Relaxed structures: Im-3m Li(100) on I4/mmm TaNi2(001)

4 cells of Li(100) on 5 of TaNi2(001), with [010] along [2-10]; the film is strained by +0.9% and +0.9% in the plane and −1.3% along its normal. The learned potential PET-MAD placed the film on the substrate, for up to three pairs of terminations. DFT then relaxed up to 6 Å on each side of the interface, with the rest of the substrate held and the rest of the film rigid, and the same atoms of each slab alone.

The interface (Li28Ni30Ta15), relaxed in r2SCAN+rVV10:
73
Lattice="3.1348 6.2696 0 -6.2696 3.1348 0 0 0 35.84" pbc="T T F"
Ni -1.573 1.565 7.12
Ni -4.708 4.7 7.12
Ni -1.573 4.7 7.12
Ni 1.562 4.7 7.12
Ni -1.573 7.835 7.12
Ta -3.139 3.131 8.346
Ta -0.004 3.131 8.346
Ta -3.139 6.266 8.346
Ta -0.004 6.266 8.346
Ta 3.13 6.266 8.346
Ni -1.57 1.569 9.698
Ni -4.704 4.704 9.698
Ni -1.57 4.704 9.698
Ni 1.565 4.704 9.698
Ni -1.57 7.838 9.698
Ni -0.002 0.001 10.964
Ni -3.137 3.136 10.964
Ni -0.002 3.136 10.964
Ni -3.137 6.27 10.964
Ni -0.002 6.27 10.964
Ta -1.567 1.567 12.269
Ta -4.702 4.702 12.269
Ta -1.567 4.702 12.269
Ta 1.567 4.702 12.269
Ta -1.567 7.837 12.269
Ni -6.266 3.136 13.581
Ni -3.137 3.14 13.58
Ni 0.002 3.132 13.581
Ni -3.14 6.266 13.58
Ni -0.001 6.271 13.594
Ni -4.707 4.702 14.848
Ni -1.578 1.565 14.869
Ni -1.553 4.706 14.872
Ni 1.564 4.717 14.872
Ni -1.567 7.826 14.87
Ta -0.006 0.016 16.18
Ta -3.152 3.133 16.17
Ta 0.018 3.14 16.177
Ta -3.134 6.252 16.172
Ta -0.003 6.273 16.256
Ni -1.619 1.693 17.443
Ni -4.699 4.693 17.413
Ni -1.525 4.59 17.459
Ni 1.684 4.746 17.455
Ni -1.687 7.791 17.453
Li -0.229 0.562 19.028
Li -3.612 2.914 19.006
Li 0.522 3.306 19.004
Li -2.974 5.778 18.986
Li -0.01 6.274 19.291
Li -1.564 3.4 20.242
Li -2.965 7.873 20.186
Li -4.646 4.75 20.986
Li -0.958 0.911 22.068
Li -3.83 2.254 22.144
Li 0.875 4.253 22.065
Li -2.103 5.64 22.16
Li -1.496 3.264 24.142
Li -4.631 4.832 24.142
Li 0.072 6.399 24.142
Li -3.063 7.966 24.142
Li -0.713 0.915 25.806
Li -3.848 2.482 25.806
Li 0.855 4.049 25.806
Li -2.28 5.617 25.806
Li -1.495 3.27 27.452
Li -4.63 4.837 27.452
Li 0.072 6.404 27.452
Li -3.063 7.972 27.452
Li -0.713 0.918 29.277
Li -3.848 2.486 29.277
Li 0.855 4.053 29.277
Li -2.28 5.62 29.277

The strained slab of Im-3m Li(100) alone (Li28), relaxed in r2SCAN+rVV10:
28
Lattice="3.1348 6.2696 0 -6.2696 3.1348 0 0 0 24" pbc="T T F"
Li -0.736 0.939 6.368
Li -3.871 2.506 6.368
Li 0.832 4.074 6.368
Li -2.303 5.641 6.368
Li -1.52 3.289 8.274
Li -4.654 4.857 8.274
Li 0.048 6.424 8.274
Li -3.087 7.991 8.274
Li -0.736 0.937 10.082
Li -3.871 2.505 10.082
Li 0.832 4.072 10.082
Li -2.303 5.639 10.082
Li -1.519 3.287 12.002
Li -4.654 4.854 12.002
Li 0.048 6.422 12.002
Li -3.087 7.989 12.002
Li -0.736 0.937 13.665
Li -3.871 2.505 13.665
Li 0.831 4.072 13.665
Li -2.304 5.64 13.665
Li -1.518 3.292 15.311
Li -4.653 4.86 15.311
Li 0.049 6.427 15.311
Li -3.086 7.995 15.311
Li -0.736 0.941 17.137
Li -3.871 2.509 17.137
Li 0.831 4.076 17.137
Li -2.303 5.643 17.137
